Relaxed point defects in Cu3Ag (P4/nmm)

Each is one defect in a periodic cell, named by the atoms that it adds and removes. Nearby atoms may have rearranged, and its site needn't be the most stable one. Unless it was free, the lattice is the bulk crystal's, which may come from another functional.

One interstitial H atom (Ag16Cu48H), relaxed in r2SCAN with the lattice free:
65
Lattice="-5.4873 -5.4873 0 -10.9747 0 0 27.4366 0 -13.8104" pbc="T T T"
Cu 11.633 -4.827 -13.051
Cu 14.432 -4.827 -13.051
Cu 17.136 -4.811 -13.053
Cu 19.904 -4.811 -13.053
Cu 14.432 -2.028 -13.051
Cu 17.136 -2.044 -13.053
Cu 19.904 -2.044 -13.053
Cu 22.608 -2.028 -13.051
Cu 13.033 -3.427 -11.601
Cu 10.272 -3.427 -11.508
Cu 15.793 -3.427 -11.508
Cu 18.52 -3.427 -11.52
Cu 13.033 -0.667 -11.508
Cu 15.776 -0.684 -11.464
Cu 18.52 -0.701 -11.508
Cu 21.264 -0.684 -11.464
Cu 6.184 -4.788 -9.935
Cu 8.906 -4.788 -9.935
Cu 11.668 -4.792 -9.941
Cu 14.397 -4.792 -9.941
H 13.033 -3.427 -9.906
Cu 8.906 -2.067 -9.935
Cu 11.668 -2.063 -9.941
Cu 14.397 -2.063 -9.941
Cu 17.159 -2.067 -9.935
Ag 4.804 -3.427 -8.012
Ag 7.545 -3.427 -8.01
Ag 10.286 -3.427 -8.012
Ag 4.802 -0.684 -8.038
Ag 7.545 -0.686 -8.012
Ag 10.289 -0.684 -8.038
Ag 13.033 -0.681 -8.012
Ag 2.058 -3.427 -7.86
Ag -2.058 -4.799 -5.79
Ag 0.676 -4.809 -5.769
Ag 3.44 -4.809 -5.769
Ag 6.174 -4.799 -5.79
Ag 6.174 -2.056 -5.79
Ag 8.917 -2.056 -5.79
Ag 0.676 -2.046 -5.769
Ag 3.44 -2.046 -5.769
Cu -6.164 -3.427 -3.874
Cu -3.429 -3.427 -3.893
Cu -0.694 -3.427 -3.874
Cu 2.058 -3.427 -3.89
Cu -3.429 -0.692 -3.874
Cu -0.686 -0.684 -3.86
Cu 2.058 -0.675 -3.874
Cu 4.802 -0.684 -3.86
Cu -10.279 -4.79 -2.332
Cu -7.554 -4.79 -2.332
Cu -4.788 -4.786 -2.321
Cu -2.071 -4.786 -2.321
Cu -7.554 -2.065 -2.332
Cu -4.788 -2.069 -2.321
Cu -2.071 -2.069 -2.321
Cu 0.695 -2.065 -2.332
Cu -11.657 -3.427 -0.786
Cu -8.917 -3.427 -0.765
Cu -6.177 -3.427 -0.786
Cu -8.917 -0.687 -0.786
Cu -6.173 -0.684 -0.816
Cu -3.429 -0.68 -0.786
Cu -0.686 -0.684 -0.816
Cu -3.429 -3.427 -0.734

One interstitial O atom (Ag20Cu60O), relaxed in r2SCAN with the lattice free:
81
Lattice="-8.2686 -2.7562 0 -11.0248 5.5124 0 27.562 -13.781 -13.772" pbc="T T T"
Cu 14.512 -13.076 -13.038
Cu 25.491 -13.094 -13.042
Cu 17.205 -13.049 -13.038
Cu 19.912 -13.015 -13.041
Cu 22.815 -13.027 -13.041
Cu 8.874 -10.405 -13.041
Cu 11.777 -10.418 -13.041
Cu 14.484 -10.384 -13.038
Cu 17.177 -10.356 -13.038
Cu 19.979 -10.338 -13.042
Cu 10.332 -8.96 -11.752
Cu 10.317 -11.757 -11.52
Cu 13.125 -11.763 -11.474
Cu 18.564 -11.67 -11.474
Cu 21.372 -11.675 -11.52
Cu 13.129 -8.975 -11.52
Cu 15.798 -8.997 -11.474
Cu 4.866 -8.923 -11.474
Cu 7.535 -8.945 -11.52
Cu 15.844 -11.716 -11.43
Cu 8.878 -10.392 -9.98
Cu 11.764 -10.414 -9.98
Cu 8.9 -7.506 -9.98
Cu 11.786 -7.528 -9.98
Cu 14.43 -10.35 -9.902
Cu 17.211 -10.302 -9.902
Cu 3.453 -7.618 -9.902
Cu 6.234 -7.57 -9.902
Cu 14.466 -7.582 -9.919
Cu 8.954 -4.826 -9.919
O 10.332 -8.96 -9.799
Ag 4.83 -8.974 -7.993
Ag 7.597 -8.951 -7.994
Ag 13.067 -8.969 -7.994
Ag -0.702 -6.183 -7.994
Ag 2.05 -6.215 -7.993
Ag 4.82 -6.204 -8.026
Ag 7.59 -6.193 -7.993
Ag 10.341 -6.225 -7.994
Ag 4.809 -3.434 -7.993
Ag 10.332 -8.96 -7.563
Ag 3.445 -7.577 -5.791
Ag 6.192 -7.579 -5.791
Ag 3.447 -4.829 -5.791
Ag 6.194 -4.831 -5.791
Ag 8.954 -4.826 -5.778
Ag 3.441 -2.07 -5.778
Ag -2.1 -4.85 -5.651
Ag 0.709 -4.855 -5.651
Ag -2.095 -2.041 -5.651
Ag 0.714 -2.045 -5.651
Cu -6.205 -0.692 -3.876
Cu -0.709 -6.271 -3.835
Cu 2.13 -3.464 -3.835
Cu 4.788 -3.497 -3.846
Cu -6.174 -3.398 -3.846
Cu -3.516 -3.431 -3.835
Cu -0.693 -3.448 -3.829
Cu -8.912 -0.723 -3.846
Cu -3.498 -0.66 -3.846
Cu -0.677 -0.625 -3.835
Cu -2.091 -2.054 -2.369
Cu 0.701 -2.05 -2.369
Cu -13.112 0.667 -2.369
Cu -10.32 0.671 -2.369
Cu 3.441 -2.07 -2.307
Cu -7.55 -2.044 -2.268
Cu -4.853 -2.036 -2.268
Cu -7.558 0.653 -2.268
Cu -4.861 0.661 -2.268
Cu -2.071 0.687 -2.307
Cu -11.718 2.065 -0.866
Cu -11.699 -0.659 -0.827
Cu -8.985 -0.681 -0.775
Cu -3.426 -0.703 -0.775
Cu -0.712 -0.724 -0.827
Cu -17.241 2.041 -0.775
Cu -14.441 2.046 -0.827
Cu -8.994 2.084 -0.827
Cu -6.194 2.088 -0.775
Cu -6.205 -0.692 -0.649

One interstitial C atom (Ag20CCu60), relaxed in r2SCAN with the lattice free:
81
Lattice="-8.9686 -2.8407 -0.0002 5.8247 11.8372 0.0001 14.5619 29.593 -11.7146" pbc="T T T"
Cu 9.561 27.199 -11.102
Cu 6.136 27.646 -11.077
Cu 12.145 27.575 -11.094
Cu 12.469 30.16 -11.085
Cu 9.119 30.63 -11.085
Cu 15.451 33.145 -11.077
Cu 9.443 33.215 -11.094
Cu 12.026 33.591 -11.102
Cu 12.381 36.16 -11.091
Cu 15.031 36.468 -11.091
Cu 4.702 23.234 -9.795
Cu 11.061 25.72 -9.795
Cu 7.714 26.088 -9.779
Cu 8.175 28.745 -9.773
Cu 13.969 28.653 -9.785
Cu 10.641 29.066 -9.782
Cu 10.946 31.724 -9.782
Cu 13.412 32.046 -9.773
Cu 13.873 34.703 -9.779
Cu 16.587 34.978 -9.785
C 15.278 31.816 -9.641
Cu 3.576 21.438 -8.505
Cu 6.224 21.738 -8.513
Cu 6.492 24.384 -8.486
Cu 9.27 24.569 -8.486
Cu 9.539 27.216 -8.513
Cu 12.187 27.516 -8.504
Cu 12.416 30.182 -8.509
Cu 9.171 30.609 -8.509
Cu 9.543 21.46 -8.42
Cu 6.22 27.494 -8.42
Ag 2.055 17.094 -6.841
Ag 4.937 17.096 -6.845
Ag 5.001 20.02 -6.845
Ag 7.883 20.022 -6.841
Ag 7.92 22.965 -6.825
Ag 10.9 23.004 -6.813
Ag 4.844 23.067 -6.805
Ag 10.918 25.887 -6.805
Ag 7.842 25.989 -6.825
Ag 13.831 28.79 -6.813
Ag 0.553 15.611 -4.886
Ag 3.467 15.644 -4.851
Ag 3.518 18.552 -4.862
Ag 6.42 18.565 -4.862
Ag 6.47 21.472 -4.851
Ag 9.385 21.506 -4.885
Ag -2.449 9.772 -4.826
Ag 3.604 12.574 -4.843
Ag 0.51 12.705 -4.843
Ag 6.563 15.507 -4.826
Cu 2.282 8.005 -3.215
Cu -1.032 8.364 -3.193
Cu 5.23 10.941 -3.2
Cu -0.763 11.036 -3.184
Cu 1.926 11.301 -3.199
Cu 2.187 13.978 -3.199
Cu 4.877 14.243 -3.184
Cu 5.145 16.915 -3.193
Cu 7.852 17.179 -3.2
Cu 1.831 17.274 -3.215
Cu -5.123 3.623 -1.957
Cu -2.174 6.557 -1.951
Cu 0.462 6.884 -1.951
Cu 3.411 9.819 -1.957
Cu -2.505 3.957 -1.949
Cu 0.793 9.485 -1.949
Cu -2.595 9.915 -1.933
Cu 3.74 12.425 -1.938
Cu 0.373 12.854 -1.938
Cu 6.708 15.364 -1.932
Cu -3.588 2.108 -0.652
Cu -1.009 2.447 -0.658
Cu -0.637 5.042 -0.652
Cu 1.981 5.372 -0.657
Cu -4.045 5.484 -0.672
Cu 2.333 7.958 -0.672
Cu -1.075 8.4 -0.652
Cu 5.276 10.91 -0.657
Cu -0.703 10.995 -0.658
Cu 1.876 11.334 -0.652

One interstitial N atom (Ag20Cu60N), relaxed in r2SCAN with the lattice free:
81
Lattice="-8.9531 -2.8368 -0.0001 5.8126 11.8309 0.0001 14.5315 29.5772 -11.7404" pbc="T T T"
Cu 9.54 27.185 -11.13
Cu 6.117 27.628 -11.112
Cu 12.12 27.56 -11.121
Cu 12.44 30.145 -11.111
Cu 9.099 30.616 -11.111
Cu 15.422 33.133 -11.112
Cu 9.419 33.2 -11.121
Cu 11.999 33.576 -11.13
Cu 12.352 36.144 -11.116
Cu 14.999 36.448 -11.116
Cu 4.689 23.222 -9.819
Cu 11.038 25.708 -9.819
Cu 7.698 26.075 -9.803
Cu 13.94 28.637 -9.81
Cu 8.162 28.722 -9.799
Cu 10.612 29.049 -9.806
Cu 10.927 31.711 -9.806
Cu 13.377 32.039 -9.799
Cu 13.841 34.686 -9.803
Cu 16.552 34.96 -9.81
N 15.246 31.799 -9.658
Cu 3.564 21.429 -8.526
Cu 6.208 21.731 -8.532
Cu 6.474 24.376 -8.506
Cu 9.252 24.553 -8.506
Cu 9.518 27.199 -8.532
Cu 12.162 27.501 -8.526
Cu 12.388 30.166 -8.53
Cu 9.151 30.595 -8.53
Cu 9.527 21.458 -8.427
Cu 6.199 27.472 -8.427
Ag 2.052 17.088 -6.852
Ag 4.926 17.085 -6.856
Ag 4.988 20.014 -6.856
Ag 7.862 20.011 -6.851
Ag 7.9 22.952 -6.842
Ag 10.88 22.988 -6.828
Ag 4.831 23.06 -6.823
Ag 10.895 25.87 -6.823
Ag 7.826 25.978 -6.842
Ag 13.8 28.778 -6.828
Ag 3.595 12.57 -4.856
Ag 0.506 12.698 -4.856
Ag 0.546 15.606 -4.9
Ag 3.458 15.634 -4.856
Ag 3.51 18.542 -4.867
Ag 6.404 18.557 -4.867
Ag 6.455 21.465 -4.856
Ag 9.368 21.493 -4.9
Ag -2.447 9.766 -4.84
Ag 6.548 15.502 -4.84
Cu 2.28 8.002 -3.219
Cu -1.034 8.364 -3.197
Cu 5.217 10.936 -3.206
Cu -0.772 11.035 -3.192
Cu 1.924 11.298 -3.206
Cu 2.177 13.97 -3.206
Cu 4.873 14.233 -3.192
Cu 5.135 16.905 -3.197
Cu 7.837 17.169 -3.206
Cu 1.821 17.266 -3.219
Cu -5.117 3.622 -1.958
Cu -2.502 3.954 -1.957
Cu -2.171 6.555 -1.953
Cu 0.46 6.883 -1.953
Cu 0.79 9.483 -1.957
Cu 3.405 9.815 -1.957
Cu -2.592 9.912 -1.931
Cu 3.731 12.423 -1.94
Cu 0.37 12.845 -1.94
Cu 6.693 15.356 -1.931
Cu -3.582 2.109 -0.656
Cu -1.008 2.448 -0.659
Cu -0.64 5.039 -0.653
Cu 1.976 5.367 -0.657
Cu -4.038 5.483 -0.672
Cu 2.326 7.954 -0.672
Cu -1.071 8.398 -0.653
Cu 5.266 10.907 -0.657
Cu -0.703 10.989 -0.659
Cu 1.87 11.329 -0.656

One interstitial He atom (Ag20Cu60He), relaxed in r2SCAN with the lattice free:
81
Lattice="-8.9059 -2.8074 -0.0001 5.7162 11.8931 0.0027 -14.2923 -29.7292 -11.7801" pbc="T T T"
Cu -13.369 -26.201 -11.164
Cu -16.825 -25.678 -11.152
Cu -10.985 -19.797 -11.164
Cu -19.741 -28.625 -11.147
Cu -19.366 -26.056 -11.137
Cu -16.435 -23.128 -11.15
Cu -13.895 -22.75 -11.137
Cu -13.519 -20.18 -11.145
Cu -16.95 -19.673 -11.146
Cu -10.594 -17.24 -11.147
Cu -14.891 -24.672 -9.862
Cu -12.339 -24.286 -9.859
Cu -18.37 -24.134 -9.863
Cu -12.016 -21.713 -9.859
Cu -9.068 -18.784 -9.877
Cu -15.042 -18.654 -9.866
Cu -12.502 -18.26 -9.867
Cu -9.571 -15.321 -9.878
Cu -15.409 -21.212 -9.834
Cu -12.135 -15.701 -9.833
Cu -16.428 -23.137 -8.667
Cu -11.012 -19.838 -8.662
Cu -7.626 -14.269 -8.659
Cu -11.119 -13.775 -8.668
Cu -13.563 -20.126 -8.58
Cu -16.94 -19.694 -8.614
Cu -10.605 -17.22 -8.615
Cu -13.98 -16.788 -8.58
Cu -13.703 -14.111 -8.594
Cu -8.125 -10.908 -8.593
Ag -9.506 -15.179 -7.171
Ag -3.422 -7.033 -7.164
Ag -15.257 -18.525 -6.911
Ag -12.283 -18.39 -6.912
Ag -12.309 -15.531 -6.901
Ag -6.512 -12.554 -6.932
Ag -6.408 -9.66 -6.931
Ag -9.52 -9.49 -6.899
Ag -12.415 -12.562 -6.811
Ag -9.412 -12.46 -6.812
He -3.595 -5.154 -5.889
Ag -7.905 -8.041 -4.959
Ag -8.202 -5.089 -4.957
Ag -13.949 -13.901 -4.867
Ag -7.877 -11.123 -4.868
Ag -4.958 -8.142 -4.91
Ag -2.245 -2.181 -4.911
Ag -11.009 -10.924 -4.841
Ag -5.099 -2.208 -4.84
Ag -10.621 -8.125 -4.623
Ag -5.484 -5.011 -4.627
Cu -3.767 -6.456 -3.184
Cu -3.436 -3.87 -3.185
Cu -0.555 -0.888 -3.174
Cu -6.523 -0.761 -3.201
Cu -3.869 -0.479 -3.201
Cu -0.931 2.455 -3.173
Cu -6.378 -6.868 -3.117
Cu -9.73 -6.264 -3.119
Cu -6.879 -3.367 -3.133
Cu -3.511 2.126 -3.13
Cu -4.953 -2.341 -1.953
Cu -5.439 1.101 -1.952
Cu -7.857 -5.279 -1.921
Cu -5.324 -4.91 -1.916
Cu -2.408 -1.972 -1.925
Cu -8.372 -1.836 -1.912
Cu -2.019 0.595 -1.911
Cu 0.922 3.538 -1.922
Cu -5.067 3.669 -1.913
Cu -2.534 4.04 -1.92
Cu -6.461 -0.811 -0.654
Cu -3.931 -0.429 -0.655
Cu -6.842 -3.37 -0.619
Cu -0.487 -0.948 -0.643
Cu -3.55 2.129 -0.618
Cu -0.998 2.515 -0.643
Cu -0.616 5.065 -0.626
Cu 1.935 5.453 -0.639
Cu -4.06 5.589 -0.627
Cu 2.295 8.007 -0.639

One interstitial F atom (Ag20Cu60F), relaxed in r2SCAN with the lattice free:
81
Lattice="-8.8908 -2.824 0.0106 5.7239 11.9122 0.0156 14.3352 29.7512 -11.7605" pbc="T T T"
Cu 9.379 27.377 -11.133
Cu 11.916 27.751 -11.112
Cu 5.946 27.88 -11.117
Cu 12.291 30.335 -11.112
Cu 8.876 30.834 -11.108
Cu 15.209 33.277 -11.118
Cu 9.251 33.388 -11.115
Cu 11.802 33.775 -11.119
Cu 12.161 36.351 -11.101
Cu 14.712 36.722 -11.101
Cu 10.906 25.826 -9.865
Cu 7.854 28.912 -9.856
Cu 4.568 23.362 -9.838
Cu 7.475 26.333 -9.811
Cu 13.795 28.796 -9.839
Cu 10.417 29.289 -9.798
Cu 10.771 31.883 -9.831
Cu 13.328 32.245 -9.83
Cu 13.68 34.82 -9.816
Cu 16.246 35.174 -9.828
Cu 9.46 21.406 -8.585
Cu 3.471 21.521 -8.566
Cu 6.119 21.812 -8.577
Cu 6.393 24.47 -8.581
Cu 9.054 24.75 -8.584
Cu 9.411 27.345 -8.641
Cu 11.983 27.681 -8.582
Cu 5.935 27.841 -8.602
Cu 12.261 30.392 -8.568
Cu 8.916 30.845 -8.6
Ag 2.162 16.977 -7.257
Ag 4.931 17.193 -6.874
Ag 4.886 20.096 -6.926
Ag 7.792 20.19 -6.873
Ag 7.801 23.059 -6.922
Ag 10.676 23.086 -6.854
Ag 4.705 23.219 -6.903
Ag 10.745 25.996 -6.9
Ag 7.65 26.117 -6.883
Ag 13.664 28.949 -6.92
F 1.623 17.527 -5.133
Ag -2.479 9.843 -4.872
Ag 0.456 12.712 -4.925
Ag 3.522 12.724 -4.885
Ag 6.466 15.578 -4.864
Ag 3.478 15.656 -4.933
Ag 6.403 18.683 -4.91
Ag 6.2 21.61 -4.888
Ag 0.413 15.487 -4.774
Ag 3.643 18.755 -4.769
Ag 8.909 21.926 -4.626
Cu 2.214 8.016 -3.153
Cu 5.188 11.023 -3.161
Cu -0.832 11.147 -3.157
Cu 2.115 14.064 -3.166
Cu 5.05 17.003 -3.177
Cu -4.084 5.584 -3.072
Cu -1.096 8.523 -3.1
Cu 1.751 11.48 -3.088
Cu 4.764 14.352 -3.145
Cu 7.621 17.283 -3.109
Cu -2.539 4.022 -1.953
Cu -5.105 3.647 -1.919
Cu -2.164 6.61 -1.917
Cu 0.37 6.961 -1.9
Cu 0.752 9.565 -1.907
Cu 3.282 9.945 -1.887
Cu -2.656 10.047 -1.881
Cu 3.67 12.502 -1.908
Cu 0.251 13 -1.88
Cu 6.578 15.446 -1.888
Cu -3.565 2.121 -0.64
Cu -1.028 2.493 -0.632
Cu -0.661 5.065 -0.629
Cu 1.893 5.441 -0.613
Cu -4.064 5.557 -0.622
Cu 2.275 8.004 -0.636
Cu -1.139 8.51 -0.597
Cu 5.197 10.956 -0.623
Cu -0.763 11.084 -0.612
Cu 1.781 11.469 -0.581

One interstitial Co atom (Ag20CoCu60, net moment 1.9 μB), relaxed in r2SCAN with the lattice free:
81
Lattice="-8.9495 -2.7776 0.0295 5.7052 11.8948 0.0409 14.3432 29.6465 -11.6274" pbc="T T T"
Cu 9.332 27.312 -10.96
Cu 5.879 27.85 -10.964
Cu 12.303 30.22 -11.024
Cu 15.209 33.178 -10.963
Cu 9.193 33.305 -11.026
Cu 12.129 36.265 -10.95
Cu 14.651 36.656 -10.962
Cu 11.867 27.72 -10.948
Cu 8.771 30.802 -10.932
Cu 11.728 33.722 -10.899
Cu 10.909 25.732 -9.807
Cu 10.788 31.719 -9.759
Cu 7.424 26.311 -9.685
Cu 13.835 28.693 -9.719
Cu 10.338 29.23 -9.669
Cu 13.314 32.161 -9.7
Cu 13.675 34.71 -9.658
Cu 16.193 35.099 -9.654
Cu 4.474 23.361 -9.637
Cu 7.807 28.839 -9.637
Cu 3.601 21.301 -8.653
Cu 9.478 21.274 -8.454
Cu 6.093 21.728 -8.453
Cu 6.387 24.372 -8.508
Cu 8.965 24.742 -8.475
Cu 11.916 27.709 -8.463
Cu 12.287 30.281 -8.522
Cu 9.368 27.293 -8.384
Cu 5.904 27.817 -8.412
Cu 8.855 30.731 -8.419
Ag 11.145 25.552 -7.242
Ag 4.835 17.401 -6.873
Ag 7.66 20.098 -6.819
Ag 10.685 22.92 -6.759
Ag 7.794 23.005 -6.814
Ag 7.397 26.117 -6.845
Ag 1.98 17.071 -6.716
Ag 4.831 23.22 -6.699
Ag 13.537 28.911 -6.746
Ag 4.75 20.238 -6.645
Ag 3.995 15.072 -5.694
Ag 9.176 21.531 -4.854
Ag 3.448 12.506 -4.767
Ag 0.403 12.877 -4.753
Ag 0.264 15.767 -4.774
Ag -2.639 9.963 -4.745
Ag 6.529 15.58 -4.735
Ag 3.299 18.73 -4.719
Ag 6.187 18.729 -4.74
Ag 6.305 21.641 -4.711
Co 2.71 16.293 -4.037
Cu 2.149 8.109 -3.118
Cu -1.194 8.546 -3.113
Cu 5.09 11.013 -3.127
Cu -0.873 11.155 -3.092
Cu 2.074 14.092 -3.118
Cu 4.564 14.484 -3.138
Cu 4.947 16.982 -3.127
Cu 7.58 17.342 -3.07
Cu 1.708 11.476 -3.047
Cu -4.343 5.805 -2.852
Cu -5.171 3.708 -1.918
Cu -2.237 6.633 -1.893
Cu 0.295 6.997 -1.894
Cu 3.623 12.532 -1.879
Cu 6.159 12.904 -1.912
Cu 6.536 15.436 -1.875
Cu 0.655 9.588 -1.839
Cu 3.149 10.047 -1.753
Cu 0.15 13.054 -1.842
Cu -2.664 4.127 -1.738
Cu -3.616 2.135 -0.631
Cu -1.072 2.541 -0.618
Cu -0.681 5.076 -0.593
Cu 1.844 5.468 -0.612
Cu 2.231 8.018 -0.627
Cu -1.239 8.559 -0.584
Cu 5.191 10.947 -0.616
Cu -0.866 11.12 -0.554
Cu -4.194 5.663 -0.462
Cu 1.65 11.539 -0.521

One interstitial B atom (Ag20BCu60), relaxed in r2SCAN with the lattice free:
81
Lattice="-8.3282 -2.7761 0 -11.1043 5.5522 0.0001 27.7607 -13.8803 -13.5595" pbc="T T T"
Cu 14.616 -13.176 -12.845
Cu 25.675 -13.189 -12.828
Cu 17.334 -13.143 -12.845
Cu 20.063 -13.118 -12.841
Cu 22.97 -13.129 -12.841
Cu 8.947 -10.473 -12.841
Cu 11.854 -10.484 -12.841
Cu 14.584 -10.458 -12.845
Cu 17.301 -10.426 -12.845
Cu 20.123 -10.413 -12.828
Cu 10.406 -9.025 -11.547
Cu 10.385 -11.834 -11.345
Cu 13.223 -11.843 -11.303
Cu 15.959 -11.801 -11.281
Cu 18.694 -11.759 -11.303
Cu 21.532 -11.768 -11.345
Cu 15.916 -9.065 -11.303
Cu 4.896 -8.984 -11.303
Cu 7.597 -9.003 -11.345
Cu 13.216 -9.046 -11.345
Cu 11.811 -10.451 -9.832
Cu 8.98 -10.43 -9.832
Cu 14.553 -10.428 -9.764
Cu 17.332 -10.395 -9.764
Cu 3.481 -7.654 -9.763
Cu 6.26 -7.622 -9.763
Cu 9.002 -7.598 -9.832
Cu 11.833 -7.62 -9.832
Cu 14.571 -7.637 -9.791
Cu 9.018 -4.861 -9.791
B 10.406 -9.025 -9.595
Ag 4.876 -9.038 -7.892
Ag 7.66 -9.012 -7.883
Ag 13.153 -9.038 -7.883
Ag 2.065 -6.271 -7.892
Ag 10.419 -6.279 -7.883
Ag -0.711 -6.219 -7.883
Ag 4.854 -6.249 -7.9
Ag 7.643 -6.227 -7.892
Ag 4.832 -3.46 -7.892
Ag 10.406 -9.025 -7.475
Ag 3.472 -7.637 -5.707
Ag 6.243 -7.631 -5.707
Ag 3.466 -4.866 -5.707
Ag 6.237 -4.86 -5.707
Ag 9.018 -4.861 -5.686
Ag 3.466 -2.085 -5.686
Ag -2.118 -4.883 -5.55
Ag 0.712 -4.893 -5.55
Ag -2.108 -2.052 -5.55
Ag 0.722 -2.063 -5.55
Cu -0.718 -6.313 -3.766
Cu -3.538 -3.452 -3.766
Cu -0.698 -3.473 -3.757
Cu 2.143 -3.493 -3.766
Cu 4.82 -3.53 -3.776
Cu -6.216 -3.415 -3.776
Cu -8.968 -0.731 -3.776
Cu -6.25 -0.697 -3.805
Cu -3.532 -0.662 -3.776
Cu -0.677 -0.632 -3.766
Cu -2.111 -2.063 -2.319
Cu 0.712 -2.059 -2.319
Cu 3.466 -2.085 -2.272
Cu -13.212 0.666 -2.319
Cu -10.389 0.67 -2.319
Cu -2.086 0.691 -2.271
Cu -7.606 -2.065 -2.225
Cu -4.882 -2.053 -2.225
Cu -7.618 0.66 -2.225
Cu -4.894 0.672 -2.225
Cu -11.802 2.08 -0.854
Cu -11.779 -0.671 -0.805
Cu -9.045 -0.691 -0.752
Cu -3.455 -0.702 -0.752
Cu -0.721 -0.722 -0.805
Cu -17.36 2.061 -0.752
Cu -14.553 2.056 -0.805
Cu -9.051 2.103 -0.805
Cu -6.245 2.098 -0.752
Cu -6.25 -0.697 -0.663
